Relaxed structures: P4/mmm MnPt(110) on Ibam Ba2ZnSb2(011)

4 cells of MnPt(110) on 1 of Ba2ZnSb2(011), with [001] along [100]; the film is strained by −1.2% and −1.3% in the plane and +1.4% along its normal. The learned potential PET-MAD placed the film on the substrate, for up to three pairs of terminations. DFT then relaxed up to 6 Å on each side of the interface, with the rest of the substrate held and the rest of the film rigid, and the same atoms of each slab alone.

The interface (16 Ba, 24 Mn, 24 Pt, 16 Sb and 8 Zn atoms), relaxed in r2SCAN+rVV10:
88
Lattice="7.2047 0 0 3.6024 7.8971 0 0 0 50.4" pbc="T T F"
Sb 5.689 2.037 7.651
Ba 2.033 1.738 7.831
Zn 6.7 4.195 8.547
Ba 9.332 6.86 9.219
Sb 5.758 6.5 9.378
Sb 8.638 3.697 10.638
Ba 4.929 3.244 11.01
Zn 7.175 5.801 11.609
Ba 1.455 0.457 12.322
Sb 5.082 0.078 12.489
Sb 5.725 5.166 13.87
Ba 9.344 4.831 14.035
Zn 7.205 7.339 14.743
Ba 5.741 1.951 15.451
Sb 2.123 1.616 15.615
Sb 8.684 6.703 16.997
Ba 5.066 6.368 17.162
Zn 3.602 0.98 17.869
Ba 8.668 3.488 18.577
Sb 5.082 3.153 18.742
Sb 2.123 0.343 20.123
Ba 5.741 0.008 20.288
Zn 3.602 2.517 20.996
Ba 5.741 5.025 21.704
Sb 9.328 4.69 21.869
Sb 5.082 1.881 23.25
Ba 1.464 1.545 23.415
Zn 3.602 4.054 24.123
Ba 8.668 6.563 24.831
Sb 5.082 6.227 24.996
Ba 5.831 3.112 26.326
Sb 2.183 3.355 26.498
Zn 3.566 5.487 27.451
Ba 1.833 0.177 27.936
Sb 9.218 7.86 27.926
Ba 7.988 5.272 29.667
Ba 4.237 2.485 29.816
Sb 4.48 5.809 30.558
Sb 8.045 2.102 30.734
Zn 9.758 7.868 30.685
Pt 4.492 0.052 32.621
Pt 0.851 0.051 32.659
Mn 2.723 2.008 32.736
Mn 6.173 2.046 32.708
Pt 4.453 4.019 32.683
Pt 8.056 3.983 32.732
Mn 9.793 5.942 32.662
Mn 6.331 5.986 32.652
Mn 2.675 0.05 34.654
Mn 6.241 0.05 34.661
Pt 4.455 2.046 34.697
Pt 8.055 1.992 34.728
Mn 2.662 4.01 34.683
Mn 6.247 4.01 34.677
Pt 4.456 6.025 34.685
Pt 8.052 5.957 34.69
Pt 0.855 0.05 36.73
Pt 4.455 0.054 36.699
Mn 2.658 2.029 36.716
Mn 6.252 2.029 36.717
Pt 4.455 4.019 36.71
Pt 8.057 3.997 36.715
Mn 6.257 5.98 36.709
Mn 9.856 5.979 36.707
Mn 2.654 0.055 38.73
Mn 6.256 0.055 38.73
Pt 4.455 2.03 38.73
Pt 8.058 2.03 38.73
Mn 2.654 4.004 38.73
Mn 6.256 4.004 38.73
Pt 4.455 5.978 38.73
Pt 8.057 5.978 38.73
Pt 0.853 0.055 40.755
Pt 4.455 0.055 40.755
Mn 2.654 2.03 40.755
Mn 6.256 2.03 40.755
Pt 4.455 4.004 40.755
Pt 8.057 4.004 40.755
Mn 6.256 5.978 40.755
Mn 9.859 5.978 40.755
Mn 2.654 0.055 42.78
Mn 6.256 0.055 42.78
Pt 4.455 2.03 42.78
Pt 8.058 2.03 42.78
Mn 2.654 4.004 42.78
Mn 6.256 4.004 42.78
Pt 4.455 5.978 42.78
Pt 8.057 5.978 42.78

The slab of Ibam Ba2ZnSb2(011) alone (16 Ba, 16 Sb and 8 Zn atoms), relaxed in r2SCAN+rVV10:
40
Lattice="7.2047 0 0 3.6024 7.8971 0 0 0 38.4" pbc="T T F"
Sb 5.689 2.037 7.427
Ba 2.033 1.738 7.607
Zn 6.7 4.195 8.323
Ba 9.332 6.86 8.995
Sb 5.758 6.5 9.154
Sb 8.638 3.697 10.414
Ba 4.929 3.244 10.786
Zn 7.175 5.801 11.385
Ba 1.455 0.457 12.098
Sb 5.082 0.078 12.265
Sb 5.725 5.166 13.646
Ba 9.344 4.831 13.811
Zn 7.205 7.339 14.519
Ba 5.741 1.951 15.227
Sb 2.123 1.616 15.391
Sb 8.684 6.703 16.773
Ba 5.066 6.368 16.938
Zn 3.602 0.98 17.645
Ba 8.668 3.488 18.353
Sb 5.082 3.153 18.518
Sb 2.123 0.343 19.899
Ba 5.741 0.008 20.064
Zn 3.602 2.517 20.772
Ba 5.741 5.025 21.48
Sb 9.328 4.69 21.645
Sb 5.082 1.881 23.026
Ba 1.464 1.545 23.191
Zn 3.602 4.054 23.899
Ba 8.668 6.563 24.607
Sb 5.082 6.227 24.772
Sb 2.099 3.454 26.119
Ba 5.745 3.065 26.318
Zn 3.64 5.602 27.049
Ba 2.255 0.272 27.611
Sb 9.351 7.711 27.991
Sb 5.059 4.897 29.27
Ba 8.693 4.564 29.423
Zn 4.095 7.202 30.084
Ba 5.194 1.765 30.823
Sb 1.543 1.458 30.954

The strained slab of P4/mmm MnPt(110) alone (24 Mn and 24 Pt atoms), relaxed in r2SCAN+rVV10:
48
Lattice="7.2047 0 0 3.6024 7.8971 0 0 0 24" pbc="T T F"
Mn 2.689 1.939 6.865
Mn 6.291 1.939 6.865
Mn 2.689 5.888 6.865
Mn 6.291 5.888 6.865
Pt 4.488 3.914 7.042
Pt 8.091 3.914 7.042
Pt 4.488 7.862 7.042
Pt 8.091 7.862 7.042
Pt 0.887 1.94 8.975
Pt 4.489 1.94 8.975
Mn 2.688 3.914 8.959
Mn 6.29 3.914 8.959
Pt 4.489 5.888 8.975
Pt 8.091 5.888 8.975
Mn 6.29 7.863 8.959
Mn 9.893 7.863 8.959
Mn 2.688 1.94 10.986
Mn 6.29 1.94 10.986
Pt 4.489 3.914 10.996
Pt 8.091 3.914 10.996
Mn 2.688 5.888 10.986
Mn 6.29 5.888 10.986
Pt 4.489 7.862 10.996
Pt 8.091 7.862 10.996
Pt 0.887 1.94 13.012
Pt 4.489 1.94 13.012
Mn 2.688 3.914 13.012
Mn 6.29 3.914 13.012
Pt 4.489 5.888 13.012
Pt 8.091 5.888 13.012
Mn 6.29 7.862 13.012
Mn 9.893 7.862 13.012
Mn 2.688 1.94 15.037
Mn 6.29 1.94 15.037
Pt 4.489 3.914 15.037
Pt 8.091 3.914 15.037
Mn 2.688 5.888 15.037
Mn 6.29 5.888 15.037
Pt 4.489 7.862 15.037
Pt 8.091 7.862 15.037
Pt 0.887 1.94 17.062
Pt 4.489 1.94 17.062
Mn 2.688 3.914 17.062
Mn 6.29 3.914 17.062
Pt 4.489 5.888 17.062
Pt 8.091 5.888 17.062
Mn 6.29 7.862 17.062
Mn 9.893 7.862 17.062
